Relaxed structures: Cmcm TiSi2(010) on Fm-3m LaSb(100)

9 cells of TiSi2(010) on 5 of LaSb(100), with [001] along [01-3]; the film is strained by −2.2% and −3.3% in the plane and +1.6% along its normal. The learned potential PET-MAD placed the film on the substrate, for up to three pairs of terminations. DFT then relaxed up to 6 Å on each side of the interface, with the rest of the substrate held and the rest of the film rigid, and the same atoms of each slab alone.

The interface (20 La, 20 Sb, 72 Si and 36 Ti atoms), relaxed in r2SCAN+rVV10:
148
Lattice="4.6235 9.2471 0 -9.2471 4.6235 0 0 0 38.4" pbc="T T F"
Sb -0.004 0.014 7.221
Sb -4.627 4.638 7.221
Sb -0.004 4.638 7.221
Sb -4.627 9.261 7.221
Sb -0.004 9.261 7.221
La -2.312 2.329 7.381
La -6.935 6.953 7.381
La -2.312 6.953 7.381
La 2.312 6.953 7.381
La -2.312 11.577 7.381
La 0.005 0.013 10.509
Sb -2.316 2.323 10.539
La -4.619 4.637 10.509
La 0.005 4.637 10.509
Sb -6.94 6.946 10.539
Sb -2.316 6.946 10.539
Sb 2.307 6.946 10.539
La -4.619 9.26 10.509
La 0.005 9.26 10.509
Sb -2.316 11.57 10.539
Sb -9.236 4.631 13.737
Sb -4.622 4.639 13.728
Sb 0.005 4.625 13.727
Sb -4.627 9.257 13.737
La -2.301 2.293 13.785
La -6.932 6.944 13.777
La 2.289 6.935 13.789
La -2.316 6.971 13.785
La -2.282 11.576 13.788
Sb 0.003 9.256 13.904
La -0.247 4.586 16.918
La -4.362 4.67 16.917
La -4.654 9.512 16.939
La -4.58 13.615 16.939
Sb -2.165 2.154 17.083
Sb 2.151 6.791 17.092
Sb -2.446 7.102 17.085
Sb -2.137 11.713 17.092
La 0.006 9.252 17.278
Sb -6.928 6.939 17.551
Ti 0.023 1.643 19.578
Ti -6.258 4.617 19.579
Ti 1.652 4.635 19.579
Ti -4.629 7.609 19.576
Ti -3.024 3.032 19.653
Ti -1.582 6.22 19.653
Ti 3.045 7.624 19.674
Ti -3.027 10.875 19.673
Ti 0.009 9.249 19.915
Si -0.732 3.943 20.032
Si -3.874 5.309 20.031
Si 0.732 6.925 19.973
Si -2.34 8.539 19.981
Si -5.274 9.968 20.047
Si 2.358 9.96 19.981
Si -0.715 11.574 19.973
Si -3.956 13.155 20.046
Si -6.926 6.938 20.333
Si -1.517 2.307 21.652
Si -4.625 3.832 21.706
Si 0.019 5.419 21.707
Si -3.089 6.944 21.651
Si 1.564 8.451 21.734
Si -1.547 10.047 21.734
Si -4.615 11.561 21.709
Si -7.73 5.344 21.77
Si -6.123 8.53 21.77
Ti 0.777 3.092 22.414
Ti -2.303 4.626 22.413
Ti -5.383 6.16 22.414
Ti -0.774 7.708 22.442
Ti 3.858 9.244 22.429
Ti -3.84 9.254 22.429
Ti 0.792 10.79 22.442
Ti 2.329 6.163 22.451
Ti -2.311 12.335 22.451
Si 0.006 1.545 24.413
Si -3.072 3.083 24.404
Si -0.762 3.857 24.413
Si -6.157 4.621 24.419
Si 1.551 4.63 24.419
Si -3.844 5.394 24.413
Si -1.533 6.168 24.404
Si -6.926 6.937 24.425
Si 0.777 6.937 24.422
Si -4.611 7.706 24.413
Si 3.09 7.706 24.423
Si -2.305 8.478 24.423
Si 0.009 9.249 24.419
Si -5.382 10.021 24.427
Si 2.323 10.02 24.423
Si -3.072 10.792 24.423
Si -0.759 11.561 24.422
Si -3.847 13.1 24.426
Ti -1.532 2.314 26.428
Ti -4.614 3.855 26.428
Ti -7.697 5.396 26.428
Ti 0.009 5.396 26.428
Ti -3.073 6.937 26.428
Ti -6.156 8.479 26.428
Ti 1.55 8.479 26.428
Ti -1.532 10.02 26.428
Ti -4.614 11.561 26.428
Si 0.78 3.084 27.077
Si -2.303 4.626 27.077
Si -5.385 6.167 27.077
Si 2.321 6.167 27.077
Si -0.761 7.708 27.077
Si -3.844 9.249 27.077
Si 3.862 9.249 27.077
Si 0.78 10.79 27.077
Si -2.303 12.332 27.077
Si 0.009 1.542 28.715
Si -3.074 3.083 28.715
Si -6.156 4.624 28.715
Si 1.55 4.624 28.715
Si -1.532 6.165 28.715
Si -4.615 7.706 28.715
Si 3.091 7.706 28.715
Si 0.009 9.248 28.715
Si -3.074 10.789 28.715
Ti -0.761 3.853 29.242
Ti -3.843 5.394 29.242
Ti -6.925 6.935 29.242
Ti 0.781 6.935 29.242
Ti -2.302 8.477 29.242
Ti -5.384 10.018 29.242
Ti 2.322 10.018 29.242
Ti -0.76 11.559 29.242
Ti -3.843 13.1 29.242
Si -1.526 2.312 31.296
Si 0.781 3.083 31.298
Si -4.608 3.853 31.296
Si -2.301 4.625 31.298
Si -7.69 5.395 31.296
Si 0.016 5.395 31.296
Si -5.383 6.166 31.298
Si 2.323 6.166 31.298
Si -3.067 6.936 31.296
Si -0.76 7.707 31.298
Si -6.149 8.477 31.296
Si 1.557 8.477 31.296
Si -3.842 9.248 31.298
Si 3.864 9.248 31.298
Si -1.526 10.018 31.296
Si 0.781 10.789 31.298
Si -4.608 11.559 31.296
Si -2.301 12.33 31.298

The strained slab of Cmcm TiSi2(010) alone (72 Si and 36 Ti atoms), relaxed in r2SCAN+rVV10:
108
Lattice="4.6235 9.2471 0 -9.2471 4.6235 0 0 0 25.6" pbc="T T F"
Ti 0.012 1.539 6.978
Ti -3.071 3.08 6.978
Ti -6.153 4.622 6.978
Ti 1.553 4.621 6.978
Ti -1.53 6.163 6.978
Ti -4.612 7.704 6.978
Ti 3.094 7.704 6.978
Ti 0.011 9.245 6.978
Ti -3.071 10.786 6.978
Si -0.759 3.851 7.137
Si -3.841 5.392 7.137
Si -6.924 6.933 7.137
Si 0.782 6.933 7.137
Si -2.3 8.475 7.137
Si -5.383 10.016 7.137
Si 2.323 10.016 7.137
Si -0.759 11.557 7.137
Si -3.842 13.098 7.137
Si -1.53 2.31 8.919
Si -4.612 3.851 8.919
Si -7.694 5.392 8.919
Si 0.012 5.392 8.919
Si -3.071 6.933 8.919
Si -6.153 8.475 8.919
Si 1.553 8.475 8.919
Si -1.53 10.016 8.919
Si -4.612 11.557 8.919
Ti 0.782 3.08 9.677
Ti -2.3 4.622 9.677
Ti -5.382 6.163 9.677
Ti 2.324 6.163 9.677
Ti -0.759 7.704 9.677
Ti -3.841 9.245 9.677
Ti 3.865 9.245 9.677
Ti 0.782 10.786 9.677
Ti -2.3 12.328 9.677
Si 0.012 1.54 11.667
Si -3.07 3.081 11.667
Si -0.758 3.852 11.676
Si -6.153 4.622 11.667
Si 1.553 4.622 11.667
Si -3.841 5.393 11.676
Si -1.529 6.163 11.667
Si -6.923 6.934 11.676
Si 0.783 6.934 11.676
Si -4.612 7.704 11.667
Si 3.095 7.704 11.667
Si -2.3 8.475 11.676
Si 0.012 9.245 11.667
Si -5.382 10.016 11.676
Si 2.324 10.016 11.676
Si -3.07 10.787 11.667
Si -0.758 11.558 11.676
Si -3.841 13.099 11.676
Ti -1.528 2.311 13.686
Ti -4.611 3.852 13.686
Ti -7.693 5.393 13.686
Ti 0.013 5.393 13.686
Ti -3.07 6.934 13.686
Ti -6.152 8.476 13.686
Ti 1.554 8.476 13.686
Ti -1.528 10.017 13.686
Ti -4.611 11.558 13.686
Si 0.783 3.081 14.335
Si -2.299 4.623 14.335
Si -5.381 6.164 14.335
Si 2.325 6.164 14.335
Si -0.758 7.705 14.335
Si -3.84 9.246 14.335
Si 3.866 9.246 14.335
Si 0.783 10.787 14.335
Si -2.299 12.329 14.335
Si 0.012 1.539 15.973
Si -3.07 3.08 15.973
Si -6.152 4.621 15.973
Si 1.553 4.621 15.973
Si -1.529 6.162 15.973
Si -4.611 7.703 15.973
Si 3.095 7.703 15.973
Si 0.012 9.245 15.973
Si -3.07 10.786 15.973
Ti -0.757 3.85 16.5
Ti -3.839 5.391 16.5
Ti -6.922 6.932 16.5
Ti 0.784 6.932 16.5
Ti -2.298 8.474 16.5
Ti -5.381 10.015 16.5
Ti 2.325 10.015 16.5
Ti -0.757 11.556 16.5
Ti -3.839 13.097 16.5
Si -1.522 2.309 18.554
Si 0.785 3.08 18.556
Si -4.604 3.85 18.554
Si -2.297 4.622 18.556
Si -7.687 5.392 18.554
Si 0.019 5.392 18.554
Si -5.38 6.163 18.556
Si 2.326 6.163 18.556
Si -3.063 6.933 18.554
Si -0.756 7.704 18.556
Si -6.146 8.474 18.554
Si 1.56 8.474 18.554
Si -3.839 9.245 18.556
Si 3.867 9.245 18.556
Si -1.522 10.015 18.554
Si 0.785 10.786 18.556
Si -4.604 11.556 18.554
Si -2.297 12.327 18.556

The interface (20 La, 20 Sb, 72 Si and 36 Ti atoms), relaxed in r2SCAN+rVV10:
148
Lattice="4.6235 9.2471 0 -9.2471 4.6235 0 0 0 38.4" pbc="T T F"
Sb -0.004 0.014 6.991
Sb -4.627 4.638 6.991
Sb -0.004 4.638 6.991
Sb -4.627 9.261 6.991
Sb -0.004 9.261 6.991
La -2.312 2.329 7.152
La -6.935 6.953 7.152
La -2.312 6.953 7.152
La 2.312 6.953 7.152
La -2.312 11.577 7.152
La 0.005 0.013 10.28
Sb -2.316 2.323 10.31
La -4.619 4.637 10.28
La 0.005 4.637 10.28
Sb -6.94 6.946 10.31
Sb -2.316 6.946 10.31
Sb 2.307 6.946 10.31
La -4.619 9.26 10.28
La 0.005 9.26 10.28
Sb -2.316 11.57 10.31
Sb 0.01 0.021 13.543
Sb -0.001 4.628 13.543
La 2.317 6.949 13.459
Sb -4.611 9.255 13.543
Sb -0.003 9.266 13.544
La -2.31 2.327 13.555
Sb -4.619 4.636 13.58
La -6.928 6.946 13.556
La -2.309 6.947 13.554
La -2.304 11.573 13.556
Sb 2.32 6.949 16.526
La -9.231 4.624 16.794
La 0.001 4.651 16.793
La -4.627 9.255 16.795
La 0.02 9.265 16.798
Sb -2.262 2.328 16.866
La -4.614 4.64 16.873
Sb -6.97 6.947 16.865
Sb -2.309 6.993 16.858
Sb -2.296 11.531 16.863
Si -3.827 2.324 19.045
Si -6.934 3.859 19.034
Si -2.289 5.428 19.034
Si -5.394 6.964 19.04
Si 2.326 6.958 19.078
Si -0.747 0.773 19.699
Si 0.775 3.893 19.696
Si -0.74 8.51 19.704
Si -3.856 10.026 19.697
Ti -1.569 3.094 19.934
Ti -7.652 6.194 19.932
Ti -3.059 7.684 19.931
Ti -1.537 10.852 19.933
Ti -4.611 4.644 20.018
Ti 0.026 6.212 20.051
Ti -6.172 9.282 20.052
Ti 1.576 9.256 20.054
Ti -4.621 12.325 20.052
Si -3.069 3.878 21.946
Si -6.15 5.412 21.946
Si -2.302 1.568 21.991
Si 0.014 2.333 21.978
Si -5.377 3.104 21.959
Si -8.457 4.643 21.982
Si -0.763 4.647 21.981
Si 1.557 5.423 22.005
Si -3.843 6.186 21.958
Si -1.533 6.952 21.984
Si -6.918 7.722 21.99
Si 0.793 7.723 22.015
Si -4.612 8.493 21.972
Si 3.094 8.49 22.006
Si -2.298 9.268 21.989
Si 0.016 10.044 21.974
Si -5.389 10.813 22.015
Si -3.062 11.585 21.985
Ti -0.755 0.793 23.998
Ti -3.843 2.338 24.007
Ti -6.916 3.875 24.008
Ti 0.783 3.873 23.997
Ti -2.303 5.415 24.007
Ti -5.377 6.952 24.006
Ti 2.326 6.957 24.048
Ti -0.757 8.499 24
Ti -3.839 10.038 24.001
Si -1.528 3.104 24.627
Si -4.61 4.645 24.627
Si -7.692 6.186 24.627
Si 0.014 6.186 24.627
Si -3.069 7.728 24.627
Si -6.151 9.269 24.627
Si 1.555 9.269 24.627
Si -1.528 10.81 24.627
Si -4.61 12.351 24.627
Si -2.296 1.562 26.239
Si -5.379 3.103 26.239
Si -8.461 4.644 26.239
Si -0.755 4.644 26.239
Si -3.838 6.185 26.239
Si -6.92 7.726 26.239
Si 0.786 7.726 26.239
Si -2.296 9.267 26.239
Si -5.379 10.809 26.239
Ti 0.017 2.332 26.831
Ti -3.066 3.873 26.831
Ti -6.148 5.414 26.831
Ti 1.558 5.414 26.831
Ti -1.525 6.955 26.831
Ti -4.607 8.497 26.831
Ti 3.099 8.497 26.831
Ti 0.017 10.038 26.831
Ti -3.066 11.579 26.831
Si -0.754 0.791 28.842
Si -3.836 2.333 28.842
Si -1.523 3.103 28.849
Si -6.918 3.874 28.842
Si 0.788 3.874 28.842
Si -4.606 4.644 28.849
Si -2.295 5.415 28.842
Si -7.688 6.185 28.849
Si 0.018 6.185 28.849
Si -5.377 6.956 28.842
Si 2.329 6.956 28.842
Si -3.065 7.726 28.849
Si -0.754 8.497 28.842
Si -6.147 9.268 28.849
Si 1.559 9.268 28.849
Si -3.836 10.039 28.842
Si -1.523 10.809 28.849
Si -4.606 12.35 28.849
Ti -2.298 1.559 30.817
Ti -5.38 3.1 30.817
Ti -8.463 4.642 30.817
Ti -0.757 4.642 30.817
Ti -3.839 6.183 30.817
Ti -6.922 7.724 30.817
Ti 0.784 7.724 30.817
Ti -2.298 9.265 30.817
Ti -5.38 10.806 30.817
Si 0.014 2.33 31.474
Si -3.069 3.871 31.474
Si -6.151 5.412 31.474
Si 1.555 5.412 31.474
Si -1.528 6.953 31.474
Si -4.61 8.495 31.474
Si 3.096 8.495 31.474
Si 0.014 10.036 31.474
Si -3.069 11.577 31.474

The strained slab of Cmcm TiSi2(010) alone (72 Si and 36 Ti atoms), relaxed in r2SCAN+rVV10:
108
Lattice="4.6235 9.2471 0 -9.2471 4.6235 0 0 0 25.6" pbc="T T F"
Si -0.755 0.794 6.812
Si -3.837 2.335 6.812
Si -6.92 3.876 6.812
Si 0.786 3.876 6.812
Si -2.296 5.417 6.812
Si -5.378 6.959 6.812
Si 2.328 6.959 6.812
Si -0.755 8.5 6.812
Si -3.837 10.041 6.812
Ti -1.525 3.106 7.376
Ti -4.608 4.647 7.376
Ti -7.69 6.188 7.376
Ti 0.016 6.188 7.376
Ti -3.067 7.729 7.376
Ti -6.149 9.27 7.376
Ti 1.557 9.27 7.376
Ti -1.525 10.812 7.376
Ti -4.608 12.353 7.376
Si -2.296 1.565 9.362
Si 0.016 2.335 9.352
Si -5.378 3.106 9.362
Si -3.067 3.876 9.352
Si -8.461 4.647 9.362
Si -0.755 4.647 9.362
Si -6.149 5.417 9.352
Si 1.557 5.418 9.352
Si -3.837 6.188 9.362
Si -1.525 6.959 9.352
Si -6.92 7.729 9.362
Si 0.786 7.729 9.362
Si -4.608 8.5 9.352
Si 3.098 8.5 9.352
Si -2.296 9.27 9.362
Si 0.016 10.041 9.352
Si -5.379 10.812 9.362
Si -3.067 11.582 9.352
Ti -0.755 0.794 11.371
Ti -3.838 2.335 11.371
Ti -6.92 3.877 11.371
Ti 0.786 3.876 11.37
Ti -2.296 5.418 11.371
Ti -5.379 6.959 11.371
Ti 2.327 6.959 11.371
Ti -0.755 8.5 11.371
Ti -3.837 10.041 11.371
Si -1.526 3.106 12.002
Si -4.608 4.647 12.002
Si -7.691 6.189 12.002
Si 0.015 6.189 12.002
Si -3.067 7.73 12.002
Si -6.149 9.271 12.002
Si 1.556 9.271 12.002
Si -1.526 10.812 12.002
Si -4.608 12.353 12.002
Si -2.295 1.564 13.614
Si -5.377 3.105 13.614
Si -8.46 4.646 13.614
Si -0.754 4.646 13.614
Si -3.836 6.187 13.614
Si -6.919 7.728 13.614
Si 0.787 7.728 13.614
Si -2.295 9.27 13.614
Si -5.377 10.811 13.614
Ti 0.018 2.334 14.206
Ti -3.064 3.875 14.206
Ti -6.147 5.416 14.206
Ti 1.559 5.416 14.206
Ti -1.523 6.957 14.206
Ti -4.605 8.499 14.206
Ti 3.101 8.499 14.206
Ti 0.018 10.04 14.206
Ti -3.064 11.581 14.206
Si -0.752 0.793 16.216
Si -3.834 2.335 16.216
Si -1.522 3.105 16.224
Si -6.917 3.876 16.216
Si 0.789 3.876 16.216
Si -4.604 4.646 16.224
Si -2.293 5.417 16.216
Si -7.686 6.187 16.224
Si 0.019 6.187 16.224
Si -5.376 6.958 16.216
Si 2.33 6.958 16.216
Si -3.063 7.728 16.224
Si -0.752 8.499 16.216
Si -6.145 9.27 16.224
Si 1.56 9.27 16.224
Si -3.834 10.041 16.216
Si -1.522 10.811 16.224
Si -4.604 12.352 16.224
Ti -2.297 1.561 18.191
Ti -5.379 3.103 18.191
Ti -8.461 4.644 18.191
Ti -0.755 4.644 18.191
Ti -3.838 6.185 18.191
Ti -6.92 7.726 18.191
Ti 0.786 7.726 18.191
Ti -2.296 9.267 18.191
Ti -5.379 10.808 18.191
Si 0.015 2.332 18.848
Si -3.067 3.873 18.848
Si -6.15 5.414 18.848
Si 1.556 5.414 18.848
Si -1.526 6.955 18.848
Si -4.608 8.497 18.848
Si 3.098 8.497 18.848
Si 0.015 10.038 18.848
Si -3.067 11.579 18.848

The interface (20 La, 20 Sb, 72 Si and 36 Ti atoms), relaxed in r2SCAN+rVV10:
148
Lattice="4.6235 9.2471 0 -9.2471 4.6235 0 0 0 38.4" pbc="T T F"
Sb -0.004 0.014 7.154
Sb -4.627 4.638 7.154
Sb -0.004 4.638 7.154
Sb -4.627 9.261 7.154
Sb -0.004 9.261 7.154
La -2.312 2.329 7.314
La -6.935 6.953 7.314
La -2.312 6.953 7.314
La 2.312 6.953 7.314
La -2.312 11.577 7.314
La 0.005 0.013 10.442
La -4.619 4.637 10.442
La 0.005 4.637 10.442
La -4.619 9.26 10.442
La 0.005 9.26 10.442
Sb -2.316 2.323 10.472
Sb -6.94 6.946 10.472
Sb -2.316 6.946 10.472
Sb 2.307 6.946 10.472
Sb -2.316 11.57 10.472
La -2.327 6.926 13.632
La -2.331 2.326 13.728
Sb -4.667 4.604 13.7
Sb 0 4.601 13.703
La -6.949 6.926 13.722
La 2.281 6.938 13.725
Sb 4.596 9.249 13.742
Sb -4.663 9.258 13.694
Sb -0.004 9.262 13.7
La -2.341 11.55 13.72
Sb -2.362 6.884 16.698
Sb -2.347 2.285 16.992
La -4.574 4.558 17.03
La 0.01 4.752 17.041
Sb -7.007 6.864 16.994
Sb 2.289 6.965 17.002
La -4.668 9.086 16.986
La -0.219 9.245 17.005
Sb -2.459 11.548 16.975
La 4.542 9.239 17.065
Si -2.519 3.025 19.628
Si -6.343 6.83 19.617
Si 1.282 6.853 19.613
Si -2.536 10.664 19.594
Si 2.095 4.537 19.742
Si -0.206 11.467 19.715
Si -3.295 5.324 19.827
Si -1.014 6.084 19.796
Si -4.036 7.607 19.799
Si 3.661 7.646 19.767
Si -1.757 8.374 19.797
Si 2.912 9.905 19.798
Si -3.329 13.04 19.821
Si 0.534 1.424 19.86
Si -0.222 3.751 19.879
Si -5.612 4.546 19.891
Si 0.572 9.138 19.907
Si -4.823 9.93 19.892
Ti 1.345 2.985 21.808
Ti 2.86 6.101 21.795
Ti 1.348 10.722 21.798
Ti -1.771 12.217 21.786
Ti -1.756 4.53 21.871
Ti -4.829 6.075 21.874
Ti -0.223 7.626 21.882
Ti -3.291 9.156 21.876
Ti 4.41 9.158 21.941
Si -0.974 2.229 22.445
Si -4.072 3.757 22.437
Si 0.561 5.306 22.428
Si -5.608 8.397 22.449
Si -0.978 9.94 22.441
Si -4.071 11.464 22.437
Si -7.14 5.297 22.454
Si -2.523 6.845 22.459
Si 2.091 8.399 22.453
Si -0.212 3.768 24.058
Si -3.294 5.299 24.064
Si -6.38 6.847 24.075
Si 1.329 6.848 24.067
Si -1.756 8.395 24.062
Si -4.837 9.934 24.064
Si 2.868 9.935 24.063
Si -0.214 11.472 24.067
Si -3.296 13.007 24.062
Ti 0.557 1.454 24.676
Ti -2.525 2.995 24.676
Ti -5.608 4.536 24.676
Ti 2.098 4.536 24.676
Ti -0.984 6.078 24.676
Ti -4.066 7.619 24.676
Ti 3.64 7.619 24.676
Ti 0.557 9.16 24.676
Ti -2.525 10.701 24.676
Si -0.984 2.224 26.666
Si 1.328 2.995 26.676
Si -4.067 3.766 26.666
Si -1.754 4.536 26.676
Si -7.149 5.307 26.666
Si 0.557 5.307 26.666
Si -4.837 6.077 26.676
Si 2.869 6.077 26.676
Si -2.525 6.848 26.666
Si -0.213 7.618 26.676
Si -5.608 8.389 26.666
Si 2.098 8.389 26.666
Si -3.296 9.16 26.676
Si 4.41 9.16 26.676
Si -0.984 9.93 26.666
Si 1.328 10.701 26.676
Si -4.067 11.472 26.666
Si -1.754 12.242 26.676
Ti -0.215 3.764 28.63
Ti -3.297 5.305 28.63
Ti -6.379 6.846 28.63
Ti 1.327 6.846 28.63
Ti -1.756 8.387 28.63
Ti -4.838 9.928 28.63
Ti 2.868 9.928 28.63
Ti -0.214 11.47 28.63
Ti -3.297 13.011 28.63
Si 0.556 1.453 29.37
Si -2.527 2.994 29.37
Si -5.609 4.535 29.37
Si 2.097 4.535 29.37
Si -0.985 6.076 29.37
Si -4.068 7.617 29.37
Si 3.638 7.617 29.37
Si 0.556 9.159 29.37
Si -2.527 10.7 29.37
Si 1.326 2.996 31.117
Si -1.757 4.537 31.117
Si -4.839 6.078 31.117
Si 2.867 6.078 31.117
Si -0.216 7.619 31.117
Si -3.298 9.161 31.117
Si 4.408 9.16 31.117
Si 1.326 10.702 31.117
Si -1.757 12.243 31.117
Ti -0.985 2.224 31.326
Ti -4.068 3.765 31.326
Ti -7.15 5.306 31.326
Ti 0.556 5.306 31.326
Ti -2.527 6.847 31.326
Ti -5.609 8.389 31.326
Ti 2.097 8.389 31.326
Ti -0.985 9.93 31.326
Ti -4.068 11.471 31.326

The strained slab of Cmcm TiSi2(010) alone (72 Si and 36 Ti atoms), relaxed in r2SCAN+rVV10:
108
Lattice="4.6235 9.2471 0 -9.2471 4.6235 0 0 0 25.6" pbc="T T F"
Si 0.509 1.427 6.98
Si -2.573 2.968 6.98
Si -0.262 3.738 6.97
Si -5.655 4.509 6.98
Si 2.05 4.509 6.98
Si -3.344 5.279 6.97
Si -1.032 6.05 6.98
Si -6.426 6.82 6.97
Si 1.28 6.82 6.97
Si -4.114 7.591 6.98
Si 3.592 7.591 6.98
Si -1.803 8.361 6.97
Si 0.509 9.132 6.98
Si -4.885 9.902 6.97
Si 2.821 9.903 6.97
Si -2.574 10.674 6.98
Si -0.261 11.444 6.97
Si -3.344 12.985 6.97
Ti 1.28 2.967 9.119
Ti -1.803 4.509 9.119
Ti -4.885 6.05 9.119
Ti 2.821 6.05 9.119
Ti -0.261 7.591 9.118
Ti -3.344 9.132 9.118
Ti 4.362 9.132 9.118
Ti 1.28 10.673 9.119
Ti -1.803 12.215 9.119
Si -1.032 2.197 9.589
Si -4.115 3.738 9.589
Si -7.197 5.279 9.589
Si 0.509 5.279 9.589
Si -2.573 6.82 9.589
Si -5.656 8.362 9.589
Si 2.05 8.362 9.589
Si -1.032 9.903 9.589
Si -4.115 11.444 9.589
Si -0.262 3.738 11.248
Si -3.344 5.279 11.248
Si -6.426 6.82 11.248
Si 1.28 6.82 11.248
Si -1.803 8.362 11.247
Si -4.885 9.903 11.248
Si 2.821 9.903 11.248
Si -0.262 11.444 11.248
Si -3.344 12.985 11.248
Ti 0.509 1.426 11.907
Ti -2.573 2.968 11.907
Ti -5.656 4.509 11.907
Ti 2.05 4.509 11.907
Ti -1.032 6.05 11.907
Ti -4.114 7.591 11.907
Ti 3.592 7.591 11.907
Ti 0.509 9.132 11.907
Ti -2.573 10.673 11.907
Si -1.032 2.197 13.898
Si 1.28 2.967 13.908
Si -4.115 3.738 13.898
Si -1.802 4.508 13.908
Si -7.197 5.279 13.898
Si 0.509 5.279 13.898
Si -4.885 6.049 13.908
Si 2.821 6.049 13.908
Si -2.573 6.82 13.898
Si -0.261 7.591 13.908
Si -5.656 8.361 13.898
Si 2.05 8.361 13.898
Si -3.344 9.132 13.908
Si 4.362 9.132 13.908
Si -1.032 9.903 13.898
Si 1.28 10.673 13.908
Si -4.114 11.444 13.898
Si -1.802 12.214 13.908
Ti -0.262 3.736 15.862
Ti -3.345 5.277 15.862
Ti -6.427 6.818 15.862
Ti 1.279 6.818 15.862
Ti -1.804 8.359 15.862
Ti -4.886 9.901 15.862
Ti 2.82 9.901 15.862
Ti -0.263 11.442 15.862
Ti -3.345 12.983 15.862
Si 0.508 1.425 16.601
Si -2.575 2.966 16.601
Si -5.657 4.507 16.601
Si 2.049 4.507 16.601
Si -1.033 6.048 16.601
Si -4.116 7.59 16.601
Si 3.59 7.59 16.601
Si 0.508 9.131 16.601
Si -2.575 10.672 16.601
Si 1.278 2.968 18.349
Si -1.805 4.509 18.349
Si -4.887 6.05 18.349
Si 2.819 6.05 18.349
Si -0.264 7.592 18.349
Si -3.346 9.133 18.349
Si 4.36 9.133 18.349
Si 1.278 10.674 18.349
Si -1.805 12.215 18.349
Ti -1.033 2.196 18.558
Ti -4.116 3.737 18.558
Ti -7.198 5.279 18.558
Ti 0.508 5.279 18.558
Ti -2.575 6.82 18.558
Ti -5.657 8.361 18.558
Ti 2.049 8.361 18.558
Ti -1.033 9.902 18.558
Ti -4.116 11.443 18.558
